Relaxed point defects in Te6Sn2Ca2Li2Mg (R3m)

Each is one defect in a periodic cell, named by the atoms that it adds and removes. Nearby atoms may have rearranged, and its site needn't be the most stable one. Unless it was free, the lattice is the bulk crystal's, which may come from another functional.

One interstitial H atom (Ca14HLi14Mg7Sn14Te42, charge +1), loosely relaxed in r2SCAN+rVV10:
92
Lattice="-9.057 -7.8436 0 2.2643 -11.7654 0 -4.5285 -2.6145 22.21" pbc="T T T"
Te -6.799 -11.775 0.043
Te -4.524 -15.698 0.056
Te -2.261 -11.766 0.05
Te -9.059 -7.848 0.052
Te -4.525 -7.842 0.056
Te 0.005 -7.847 0.051
Te -2.266 -3.919 0.06
Sn -6.802 -14.393 1.802
Sn -2.287 -14.385 1.806
Sn -4.536 -10.454 1.8
Sn -0.013 -10.462 1.798
Sn -6.802 -6.547 1.811
Sn -2.272 -6.532 1.806
Sn -0.02 -2.614 1.797
Te -6.808 -16.997 3.741
Te -4.55 -13.07 3.74
Te -0.017 -13.07 3.735
Te -6.812 -9.153 3.741
Te -2.286 -9.152 3.735
Te -4.548 -5.22 3.738
Te -0.015 -5.227 3.738
Ca -4.542 -15.68 5.476
Ca -6.805 -11.764 5.476
Ca -2.28 -11.76 5.476
Ca -9.071 -7.842 5.475
Ca -4.545 -7.835 5.468
Ca -0.013 -7.841 5.469
Ca -2.277 -3.917 5.473
Te -6.799 -14.384 7.4
Te -2.264 -14.376 7.399
Te -9.066 -10.46 7.396
Te -4.543 -10.453 7.396
Te -0.007 -10.454 7.396
Te -6.801 -6.535 7.394
Te -2.271 -6.538 7.383
Li -6.802 -16.997 8.273
Li -9.067 -13.079 8.273
Li -4.536 -13.07 8.278
Li -0.004 -13.066 8.272
Li -6.808 -9.146 8.269
Li -2.28 -9.148 8.273
Li -4.532 -5.225 8.27
Mg -9.079 -18.291 10.26
Mg -6.794 -14.385 10.272
Mg -2.263 -14.372 10.271
Mg -9.061 -10.473 10.26
Mg -4.542 -10.46 10.268
Mg -6.783 -6.524 10.258
Mg -2.268 -6.537 10.258
Te -9.048 -20.903 11.106
Te -6.802 -17.01 11.107
Te -9.064 -13.079 11.096
Te -4.535 -13.073 11.1
Te -6.814 -9.138 11.099
Te -2.285 -9.147 11.096
Te -4.525 -5.221 11.092
Li -6.766 -16.784 13.905
Li -9.043 -13.085 13.919
Li -4.507 -13.076 13.931
Li -11.49 -9.26 13.903
Li -6.597 -9.262 13.895
Li -2.245 -9.144 13.919
Li -4.497 -5.234 13.916
Te -9.037 -7.85 14.692
Te -9.051 -15.686 14.928
Te -4.488 -15.685 14.916
Te -11.3 -11.779 14.92
Te -6.778 -11.789 14.919
Te -2.261 -11.752 14.915
Te -4.5 -7.839 14.916
H -8.965 -7.88 16.378
Ca -9.15 -18.243 16.705
Ca -11.303 -14.384 16.688
Ca -6.764 -14.394 16.687
Ca -2.239 -14.375 16.683
Ca -9.036 -10.612 16.714
Ca -4.519 -10.465 16.684
Ca -6.642 -6.469 16.71
Te -11.32 -16.991 18.624
Te -6.759 -17.047 18.556
Te -9.028 -13.113 18.635
Te -4.495 -13.078 18.618
Te -11.256 -9.133 18.552
Te -6.806 -9.136 18.554
Te -4.474 -5.214 18.632
Sn -11.326 -19.594 20.395
Sn -9.072 -15.711 20.407
Sn -4.512 -15.674 20.392
Sn -11.285 -11.753 20.407
Sn -6.792 -11.771 20.395
Sn -9.048 -7.834 20.377
Sn -4.54 -7.813 20.403

One interstitial H atom (Ca14HLi14Mg7Sn14Te42, charge -1), relaxed in r2SCAN+rVV10:
92
Lattice="-9.057 -7.8436 0 2.2643 -11.7654 0 -4.5285 -2.6145 22.21" pbc="T T T"
Te -4.527 -15.689 0.039
Te -6.791 -11.766 0.044
Te -2.266 -11.773 0.034
Te 0.005 -7.853 0.034
Te -9.054 -7.85 0.042
Te -4.526 -7.843 0.034
Te -2.258 -3.922 0.045
Sn -6.814 -14.382 1.778
Sn -2.271 -14.379 1.781
Sn -4.539 -10.464 1.788
Sn -0.013 -10.467 1.787
Sn -6.803 -6.549 1.778
Sn -2.278 -6.542 1.785
Sn -0.013 -2.618 1.791
Te -6.82 -17.013 3.717
Te -4.558 -13.057 3.719
Te -0.023 -13.075 3.736
Te -6.799 -9.144 3.74
Te -2.279 -9.15 3.749
Te -4.523 -5.232 3.716
Te -0.012 -5.235 3.737
Ca -4.543 -15.689 5.459
Ca -6.812 -11.759 5.504
Ca -2.299 -11.777 5.499
Ca 0.009 -7.855 5.503
Ca -9.073 -7.849 5.502
Ca -4.536 -7.815 5.505
Ca -2.268 -3.919 5.501
Te -2.319 -14.42 7.344
Te -6.811 -6.485 7.348
Te -6.751 -14.401 7.351
Te -9.066 -10.452 7.398
Te -0.048 -10.521 7.399
Te -4.572 -10.398 7.401
Te -2.196 -6.531 7.403
Li -6.888 -17.03 8.31
Li -0.081 -13.191 8.287
Li -8.929 -13.062 8.292
Li -4.523 -12.984 8.309
Li -2.275 -9.147 8.301
Li -6.87 -9.034 8.29
Li -4.471 -5.288 8.31
H -4.526 -15.696 9.819
Mg -2.746 -14.685 10.224
Mg -6.305 -14.644 10.233
Mg -6.82 -5.979 10.237
Mg -9.212 -18.553 10.306
Mg -4.681 -10.213 10.313
Mg -1.97 -6.532 10.316
Mg -9.069 -10.446 10.362
Te -8.715 -13.108 11.022
Te -6.926 -8.827 11.024
Te -2.498 -1.577 11.021
Te -2.274 -9.15 11.085
Te -7.068 -17.114 11.156
Te -4.503 -12.796 11.157
Te -4.296 -5.389 11.157
Li -9.021 -13.081 13.83
Li -11.314 -9.167 13.826
Li -6.775 -9.14 13.829
Li -6.791 -17.014 13.915
Li -4.505 -13.055 13.919
Li -2.244 -9.157 13.9
Li -4.483 -5.246 13.918
Te -9.045 -15.688 14.91
Te -4.506 -15.693 14.868
Te -11.285 -11.772 14.906
Te -6.775 -11.755 14.9
Te -2.234 -11.767 14.914
Te -9.048 -7.861 14.9
Te -4.51 -7.86 14.913
Ca -9.032 -18.309 16.636
Ca -11.299 -14.385 16.636
Ca -6.775 -14.378 16.62
Ca -2.231 -14.388 16.624
Ca -9.033 -10.464 16.634
Ca -4.508 -10.466 16.637
Ca -6.777 -6.549 16.622
Te -11.294 -17.003 18.598
Te -6.761 -16.993 18.588
Te -9.03 -13.076 18.595
Te -4.5 -13.087 18.585
Te -11.289 -9.156 18.599
Te -6.766 -9.153 18.598
Te -4.506 -5.233 18.59
Sn -11.315 -19.601 20.368
Sn -9.056 -15.679 20.371
Sn -4.528 -15.68 20.367
Sn -11.32 -11.755 20.366
Sn -6.791 -11.762 20.365
Sn -9.056 -7.833 20.371
Sn -4.524 -7.838 20.367
